Relaxed point defects in InAl4Sb5 (Imm2)

Each is one defect in a periodic cell, named by the atoms that it adds and removes. Nearby atoms may have rearranged, and its site needn't be the most stable one. Unless it was free, the lattice is the bulk crystal's, which may come from another functional.

One interstitial Cd atom (Al40CdIn10Sb50, charge +2), relaxed in r2SCAN+rVV10:
101
Lattice="2.2007 -11.0107 9.3455 8.803 0 -12.4606 6.6022 11.0107 9.3455" pbc="T T T"
Cd 8.809 -0.007 -9.412
Sb 6.456 -0.003 -7.859
Sb 10.981 4.418 -7.73
Al 8.78 -4.462 -6.222
In 8.797 -0.002 -6.148
Sb 13.174 6.611 -4.652
Sb 8.767 -6.621 -4.65
Sb 8.784 -2.346 -4.614
Sb 8.783 2.339 -4.612
Al 10.992 -6.438 -3.206
Al 6.588 -2.254 -3.089
Al 10.983 -2.245 -3.101
Al 6.59 2.248 -3.084
Al 10.979 2.247 -3.097
Al 10.986 6.54 -3.106
Sb 2.236 -0.005 -1.72
Sb 6.585 -0.004 -1.694
Sb 10.979 0 -1.698
Sb 10.994 -8.592 -1.558
Sb 15.402 8.587 -1.563
Sb 6.593 -4.408 -1.517
Sb 10.992 -4.393 -1.508
Sb 6.596 4.402 -1.512
Sb 10.986 4.398 -1.517
Al 8.739 -8.714 0.006
Al 4.399 -4.469 0.015
Al 8.785 -4.451 0.012
Al 13.202 -4.452 0.009
In 4.403 -0.003 0.033
In 8.782 -0.003 0.022
In 13.182 -0.003 0.005
Al 8.791 4.446 0.019
Al 13.183 4.44 0.004
Al 13.145 8.708 0
Sb 4.391 -6.611 1.604
Sb 8.796 -6.594 1.609
Sb 4.41 -2.328 1.6
Sb 8.795 -2.321 1.606
Sb 13.189 -2.318 1.596
Sb 4.407 2.322 1.6
Sb 8.79 2.315 1.607
Sb 13.187 2.313 1.595
Sb 8.791 6.601 1.598
Sb 13.191 6.588 1.598
Al 6.587 -6.549 3.122
Al 10.985 -6.544 3.143
Al 2.245 -2.304 3.135
Al 6.604 -2.274 3.123
Al 10.995 -2.264 3.113
Al 15.395 -2.263 3.091
Al 10.991 2.25 3.11
Al 2.242 2.299 3.135
Al 6.6 2.267 3.124
Al 15.39 2.253 3.09
Al 10.985 6.539 3.116
Al 6.6 6.552 3.132
Sb 6.614 -0.003 4.504
Sb 10.981 -0.005 4.509
Sb 15.341 -0.004 4.499
Sb 2.342 -0.001 4.62
Sb 6.595 -8.657 4.748
Sb 2.189 -4.42 4.735
Sb 6.606 -4.407 4.717
Sb 10.988 -4.395 4.719
Sb 6.599 4.403 4.716
Sb 10.997 4.392 4.702
Sb 10.996 8.648 4.744
Al 4.376 -8.751 6.23
Al 4.409 -4.453 6.23
In 8.806 -0.007 6.247
In 13.159 -0.003 6.237
Al 8.802 4.431 6.232
Al 4.398 4.452 6.227
Al 13.182 4.457 6.241
Al 8.779 8.737 6.232
Al 8.797 -4.457 6.254
In 4.598 -0.001 6.404
Sb 4.419 -6.606 7.817
Sb 8.791 -2.319 7.839
Sb 13.179 -2.323 7.815
Sb 8.795 2.312 7.835
Sb 13.174 2.316 7.82
Sb 8.82 6.592 7.812
Sb 4.396 -2.358 7.874
Sb 4.388 2.359 7.871
Al 10.99 -2.28 9.347
Al 6.595 6.43 9.252
Al 6.606 -6.549 9.364
Al 6.61 -2.269 9.373
Al 6.608 2.25 9.36
Al 10.988 2.263 9.352
Sb 10.973 -0.008 10.729
Sb 6.579 -0.004 10.754
Sb 6.602 -4.411 10.958
Sb 6.595 4.394 10.958
In 8.776 -0.006 12.463
Al 8.8 4.448 12.476
In 13 -0.004 12.618
Sb 8.797 -2.315 14.057
Sb 8.792 2.308 14.056
In 8.782 -0.001 18.575

One interstitial Cd atom (Al40CdIn10Sb50), relaxed in r2SCAN+rVV10:
101
Lattice="2.2007 -11.0107 9.3455 8.803 0 -12.4606 6.6022 11.0107 9.3455" pbc="T T T"
Sb 6.6 0.006 -7.931
Sb 11.01 4.423 -7.745
Al 8.768 -4.452 -6.209
In 4.403 -0.001 -6.21
In 8.788 0.02 -6.202
Sb 8.805 -6.601 -4.627
Sb 8.808 -2.306 -4.626
Sb 8.815 2.344 -4.618
Sb 13.2 6.656 -4.639
In 10.984 -10.978 -3.127
Al 10.996 -6.561 -3.091
Al 6.61 -2.247 -3.107
Al 10.994 -2.24 -3.091
Al 6.612 2.274 -3.11
Al 10.977 2.307 -3.058
Al 11.012 6.58 -3.097
Sb 2.188 0.002 -1.711
Sb 6.618 0.017 -1.715
Sb 11.01 0.026 -1.706
Sb 15.349 8.719 -1.552
Sb 10.998 -8.688 -1.505
Sb 6.62 -4.4 -1.527
Sb 11.013 -4.4 -1.522
Sb 6.612 4.4 -1.494
Sb 10.991 4.45 -1.483
Al 8.807 -8.75 0.009
Al 4.408 -4.465 -0.027
Al 8.818 -4.448 0.002
Al 13.209 -4.435 0.011
In 4.403 0.031 -0.025
In 8.811 0.018 0.008
In 13.205 0.023 0.013
Al 8.797 4.47 0.043
Al 13.207 4.473 0.02
Al 13.181 8.768 0.003
Sb 4.403 -2.31 1.53
Sb 4.418 -6.588 1.605
Sb 8.825 -6.6 1.588
Sb 8.844 -2.306 1.579
Sb 13.214 -2.297 1.6
Sb 4.411 2.314 1.621
Sb 8.808 2.327 1.614
Sb 13.201 2.339 1.608
Sb 8.797 6.629 1.613
Sb 13.185 6.629 1.598
Al 6.633 -6.587 3.119
Al 11.013 -6.539 3.132
Al 2.144 -2.257 3.065
Al 6.633 -2.259 3.097
Al 11.021 -2.246 3.117
Al 15.407 -2.217 3.116
Al 2.199 2.288 3.115
Al 6.612 2.279 3.127
Al 11.005 2.265 3.126
Al 15.405 2.282 3.11
Al 6.6 6.58 3.133
Al 10.996 6.569 3.136
Sb 2.188 0.038 4.537
Sb 11.005 0.007 4.525
Sb 15.39 0.038 4.513
Sb 6.625 0.035 4.551
Sb 6.606 -8.7 4.731
Sb 6.657 -4.455 4.717
Sb 2.155 -4.442 4.717
Sb 11.023 -4.385 4.715
Cd 4.379 -2.186 4.736
Sb 6.601 4.426 4.714
Sb 11.007 4.412 4.717
Sb 11.009 8.699 4.732
Al 4.405 -8.761 6.239
In 13.202 0.014 6.243
Al 4.404 4.523 6.238
Al 8.803 4.455 6.243
Al 13.209 4.454 6.244
Al 8.808 8.753 6.242
Al 4.41 -4.502 6.284
Al 8.84 -4.467 6.258
In 8.826 0.014 6.267
In 4.406 0.243 6.374
Sb 8.809 -2.317 7.837
Sb 13.188 -2.297 7.84
Sb 13.213 2.327 7.842
Sb 8.795 6.603 7.824
Sb 4.407 -6.65 7.874
Sb 4.403 -2.272 7.872
Sb 8.822 2.337 7.856
Sb 4.405 2.511 7.972
Al 6.592 6.568 9.342
Al 6.617 -6.562 9.381
Al 6.619 -2.239 9.366
Al 10.999 -2.245 9.36
Al 6.643 2.293 9.392
Al 11.023 2.273 9.363
Sb 6.608 0.021 10.762
Sb 11.011 0.013 10.758
Sb 6.607 -4.393 10.945
Sb 6.612 4.439 10.957
In 8.812 0.005 12.475
Al 8.807 4.437 12.47
Sb 8.81 -2.302 14.077
Sb 8.811 2.317 14.072

One interstitial Cd atom (Al40CdIn10Sb50, charge +1, atomic moments summing to 0.4 μB), relaxed in r2SCAN+rVV10:
101
Lattice="2.2007 -11.0107 9.3455 8.803 0 -12.4606 6.6022 11.0107 9.3455" pbc="T T T"
Sb 6.597 0.01 -7.939
Sb 10.997 4.414 -7.748
Al 8.768 -4.441 -6.202
In 4.4 0.004 -6.217
In 8.768 0.009 -6.197
Sb 8.8 -6.601 -4.634
Sb 8.797 -2.304 -4.623
Sb 8.806 2.337 -4.627
Sb 13.189 6.648 -4.64
Al 10.983 -6.563 -3.087
Al 6.597 -2.249 -3.115
Al 10.979 -2.242 -3.1
Al 6.605 2.263 -3.114
Al 10.966 2.296 -3.067
Al 10.998 6.578 -3.098
Sb 2.189 -0.008 -1.712
Sb 6.609 0.007 -1.717
Sb 11.016 0.02 -1.711
Sb 15.319 8.716 -1.568
Sb 10.991 -8.692 -1.495
Sb 6.609 -4.394 -1.531
Sb 11.016 -4.398 -1.525
Sb 6.607 4.401 -1.515
Sb 10.986 4.44 -1.493
Al 8.79 -8.747 0.008
Al 4.404 -4.477 -0.02
Al 8.81 -4.456 -0.012
Al 13.207 -4.442 0.012
In 4.4 0.042 -0.022
In 8.806 0.03 -0.008
In 13.203 0.021 0.015
Al 8.791 4.471 0.033
Al 13.196 4.465 0.017
Al 13.166 8.764 0.011
Sb 4.399 -2.31 1.547
Sb 4.408 -6.605 1.587
Sb 8.814 -6.594 1.588
Sb 8.87 -2.305 1.555
Sb 13.213 -2.302 1.597
Sb 4.409 2.325 1.609
Sb 8.805 2.326 1.609
Sb 13.197 2.335 1.605
Sb 8.801 6.625 1.608
Sb 13.192 6.619 1.594
Al 2.102 -2.255 3.035
Al 6.609 -6.584 3.104
Al 11.002 -6.542 3.128
Al 6.68 -2.256 3.056
Al 11.029 -2.247 3.123
Al 15.407 -2.226 3.11
Al 2.204 2.285 3.104
Al 6.604 2.28 3.115
Al 11.003 2.27 3.12
Al 15.395 2.276 3.11
Al 6.602 6.576 3.126
Al 10.999 6.569 3.132
Sb 2.176 0.026 4.532
Sb 6.623 0.024 4.541
Sb 10.998 0.012 4.517
Sb 15.38 0.028 4.508
Sb 6.604 -8.69 4.726
Sb 2.167 -4.428 4.712
Sb 6.636 -4.436 4.709
Sb 11.01 -4.391 4.71
Cd 4.379 -2.186 4.722
Sb 6.604 4.421 4.712
Sb 11.003 4.414 4.71
Sb 11.004 8.703 4.721
Al 4.4 -8.773 6.225
In 13.194 0.015 6.24
In 17.581 0.04 6.209
Al 4.398 4.519 6.222
Al 8.807 4.461 6.239
Al 13.2 4.458 6.238
Al 8.805 8.75 6.228
Al 4.406 -4.539 6.306
Al 8.832 -4.45 6.26
In 8.834 0.005 6.271
In 4.4 0.232 6.371
Sb 8.814 -2.313 7.84
Sb 13.184 -2.297 7.834
Sb 8.808 2.336 7.84
Sb 13.205 2.329 7.831
Sb 8.796 6.612 7.824
Sb 4.4 -6.674 7.88
Sb 4.4 -2.286 7.861
Sb 4.4 2.498 7.956
Al 11.013 2.259 9.344
Al 6.589 6.558 9.334
Al 6.622 -6.552 9.372
Al 6.628 -2.243 9.358
Al 11.002 -2.246 9.361
Al 6.642 2.283 9.39
Sb 6.598 0.013 10.759
Sb 11.008 0.013 10.755
Sb 6.601 -4.392 10.943
Sb 6.602 4.435 10.958
In 8.808 0.004 12.467
Al 8.813 4.433 12.456
Sb 8.806 -2.305 14.068
Sb 8.799 2.319 14.069
